Relaxed structures: BeCu2GeTe4

In BeCu2GeTe4, a fraction x of the Te atoms was replaced by Se. Every composition used one cell of 8 atoms with 4 of these sites, and the atoms and the lattice relaxed.

BeCu2GeTe4 (I-4), relaxed in OFR2 (VASP):
{"group": "I-4", "cell": {"a": 5.879, "c": 11.591}, "sites": [["Be", "2b", 0, 0, 0.5], ["Cu", "2a", 0, 0, 0], ["Cu", "2d", 0, 0.5, 0.75], ["Ge", "2c", 0, 0.5, 0.25], ["Te", "8g", 0.2369, 0.25, 0.6178]]}

BeCu2GeTe4 (I-4), relaxed in r2SCAN+D3(BJ) (our DFT code):
{"group": "I-4", "cell": {"a": 5.889, "c": 11.591}, "sites": [["Be", "2b", 0, 0, 0.5], ["Cu", "2a", 0, 0, 0], ["Cu", "2d", 0, 0.5, 0.75], ["Ge", "2c", 0, 0.5, 0.25], ["Te", "8g", 0.2368, 0.248, 0.6178]]}

BeCu2GeTe4 (I-4), relaxed in PBEsol0 (VASP):
{"group": "I-4", "cell": {"a": 5.874, "c": 11.513}, "sites": [["Be", "2b", 0, 0, 0.5], ["Cu", "2a", 0, 0, 0], ["Cu", "2d", 0, 0.5, 0.75], ["Ge", "2c", 0, 0.5, 0.25], ["Te", "8g", 0.2385, 0.2445, 0.6183]]}

BeCu2GeTe3Se (P1), relaxed in PBEsol (our DFT code):
8
Lattice="-2.8981 2.8548 5.6618 2.89 -2.9116 5.6866 2.8953 2.9088 -5.6908" pbc="T T T"
Te 1.478 4.259 -1.338
Cu 5.7 0.068 -0.065
Be 2.977 2.79 -0.081
Te 1.538 1.421 1.32
Cu 2.815 -0.075 2.916
Ge 0.062 2.94 2.856
Se 1.421 -1.379 4.345
Te 1.345 1.41 6.999

BeCu2GeTe3Se (P1), relaxed in r2SCAN+D3(BJ) (our DFT code):
8
Lattice="-2.9053 2.8615 5.6604 2.9 -2.9208 5.6878 2.8994 2.9149 -5.6906" pbc="T T T"
Te 1.492 4.276 -1.345
Cu 5.717 0.065 -0.064
Be 2.984 2.796 -0.08
Te 1.533 1.437 1.33
Cu 2.824 -0.076 2.912
Ge 0.059 2.944 2.857
Se 1.407 -1.394 4.337
Te 1.363 1.399 7.008

BeCu2GeTe3Se (P1), relaxed in HSE06 (VASP):
8
Lattice="-2.9407 2.8785 5.6706 2.9304 -2.9578 5.7055 2.9341 2.9511 -5.7108" pbc="T T T"
Se 4.315 1.525 -1.371
Cu 5.779 0.067 -0.064
Be 3.015 2.822 -0.087
Te 1.547 1.479 1.334
Cu 2.856 -0.081 2.916
Ge 0.053 2.961 2.858
Te -1.387 1.376 4.355
Te 1.388 1.369 7.026

BeCu2GeTe2Se2 (C2), relaxed in PBEsol (our DFT code):
{"group": "C2", "cell": {"a": 8.011, "b": 11.124, "c": 5.646, "beta": 134.63}, "sites": [["Be", "2a", 0, 0.4888, 0], ["Cu", "2a", 0, 0.9887, 0], ["Cu", "2b", 0, 0.7648, 0.5], ["Ge", "2b", 0, 0.2557, 0.5], ["Se", "4c", 0.2392, 0.3833, 0.4773], ["Te", "4c", 0.2323, 0.6177, 0.9794]]}

BeCu2GeTe2Se2 (C2), relaxed in OFR2 (VASP):
{"group": "C2", "cell": {"a": 8.026, "b": 11.13, "c": 5.66, "beta": 134.61}, "sites": [["Be", "2a", 0, 0.4891, 0], ["Cu", "2a", 0, 0.989, 0], ["Cu", "2b", 0, 0.764, 0.5], ["Ge", "2b", 0, 0.2557, 0.5], ["Se", "4c", 0.2383, 0.3827, 0.4778], ["Te", "4c", 0.2342, 0.6184, 0.9818]]}

BeCu2GeTe2Se2 (C2), relaxed in r2SCAN+D3(BJ) (our DFT code):
{"group": "C2", "cell": {"a": 8.03, "b": 11.101, "c": 5.659, "beta": 134.56}, "sites": [["Be", "2a", 0, 0.489, 0], ["Cu", "2a", 0, 0.9886, 0], ["Cu", "2b", 0, 0.7642, 0.5], ["Ge", "2b", 0, 0.2559, 0.5], ["Se", "4c", 0.2354, 0.3826, 0.4752], ["Te", "4c", 0.2344, 0.6186, 0.9839]]}

BeCu2GeTe2Se2 (C2), relaxed in PBEsol0 (VASP):
{"group": "C2", "cell": {"a": 8.012, "b": 11.021, "c": 5.642, "beta": 134.45}, "sites": [["Be", "2a", 0, 0.4889, 0], ["Cu", "2a", 0, 0.9886, 0], ["Cu", "2b", 0, 0.7641, 0.5], ["Ge", "2b", 0, 0.2558, 0.5], ["Se", "4c", 0.2307, 0.3821, 0.473], ["Te", "4c", 0.2356, 0.6192, 0.988]]}

BeCu2GeTe2Se2 (C2), relaxed in HSE06 (VASP):
{"group": "C2", "cell": {"a": 8.119, "b": 11.122, "c": 5.708, "beta": 134.44}, "sites": [["Be", "2a", 0, 0.4889, 0], ["Cu", "2a", 0, 0.9893, 0], ["Cu", "2b", 0, 0.7637, 0.5], ["Ge", "2b", 0, 0.2558, 0.5], ["Se", "4c", 0.2279, 0.3822, 0.4698], ["Te", "4c", 0.2356, 0.6189, 0.9901]]}

BeCu2GeTeSe3 (P1), relaxed in PBEsol (our DFT code):
8
Lattice="-2.7606 2.7741 5.4283 2.8256 -2.7803 5.4646 2.7568 2.7765 -5.4314" pbc="T T T"
Se 1.436 4.085 -1.266
Cu 0.072 0.081 -0.064
Be 2.708 2.692 -0.044
Se 1.495 1.397 1.301
Cu 2.753 0.067 2.824
Ge 0.075 2.718 2.751
Se 1.365 -1.325 4.179
Te 1.35 1.368 6.718

BeCu2GeTeSe3 (P1), relaxed in r2SCAN+D3(BJ) (our DFT code):
8
Lattice="-2.7672 2.7797 5.4188 2.8356 -2.7851 5.4563 2.7619 2.7798 -5.4215" pbc="T T T"
Se 4.114 1.442 -1.257
Cu 0.072 0.078 -0.065
Be 2.716 2.696 -0.042
Se 1.488 1.416 1.309
Ge 0.073 2.725 2.747
Cu 2.762 0.065 2.819
Se -1.303 1.318 4.15
Te 1.364 1.361 6.716

BeCu2GeTeSe3 (P1), relaxed in HSE06 (VASP):
8
Lattice="-2.7929 2.8068 5.4201 2.8807 -2.8152 5.4687 2.7882 2.8105 -5.4244" pbc="T T T"
Se 4.126 1.441 -1.256
Cu 0.075 0.08 -0.06
Be 2.754 2.727 -0.039
Se 1.501 1.466 1.32
Ge 0.074 2.757 2.749
Cu 2.802 0.064 2.824
Se -1.273 1.335 4.147
Te 1.401 1.343 6.727

BeCu2GeSe4 (I-4), relaxed in r2SCAN (our DFT code):
{"group": "I-4", "cell": {"a": 5.504, "c": 10.7}, "sites": [["Be", "2b", 0, 0, 0.5], ["Cu", "2a", 0, 0, 0], ["Cu", "2d", 0, 0.5, 0.75], ["Ge", "2c", 0, 0.5, 0.25], ["Se", "8g", 0.2379, 0.2385, 0.6183]]}

BeCu2GeSe4 (I-4), relaxed in OFR2 (VASP):
{"group": "I-4", "cell": {"a": 5.474, "c": 10.671}, "sites": [["Be", "2b", 0, 0, 0.5], ["Cu", "2a", 0, 0, 0], ["Cu", "2d", 0, 0.5, 0.75], ["Ge", "2c", 0, 0.5, 0.25], ["Se", "8g", 0.2372, 0.241, 0.618]]}

BeCu2GeSe4 (I-4), relaxed in r2SCAN+D3(BJ) (our DFT code):
{"group": "I-4", "cell": {"a": 5.471, "c": 10.634}, "sites": [["Be", "2b", 0, 0, 0.5], ["Cu", "2a", 0, 0, 0], ["Cu", "2d", 0, 0.5, 0.75], ["Ge", "2c", 0, 0.5, 0.25], ["Se", "8g", 0.2375, 0.2386, 0.6182]]}

BeCu2GeSe4 (I-4), relaxed in PBEsol0 (VASP):
{"group": "I-4", "cell": {"a": 5.466, "c": 10.564}, "sites": [["Be", "2b", 0, 0, 0.5], ["Cu", "2a", 0, 0, 0], ["Cu", "2d", 0, 0.5, 0.75], ["Ge", "2c", 0, 0.5, 0.25], ["Se", "8g", 0.2348, 0.7606, 0.3812]]}
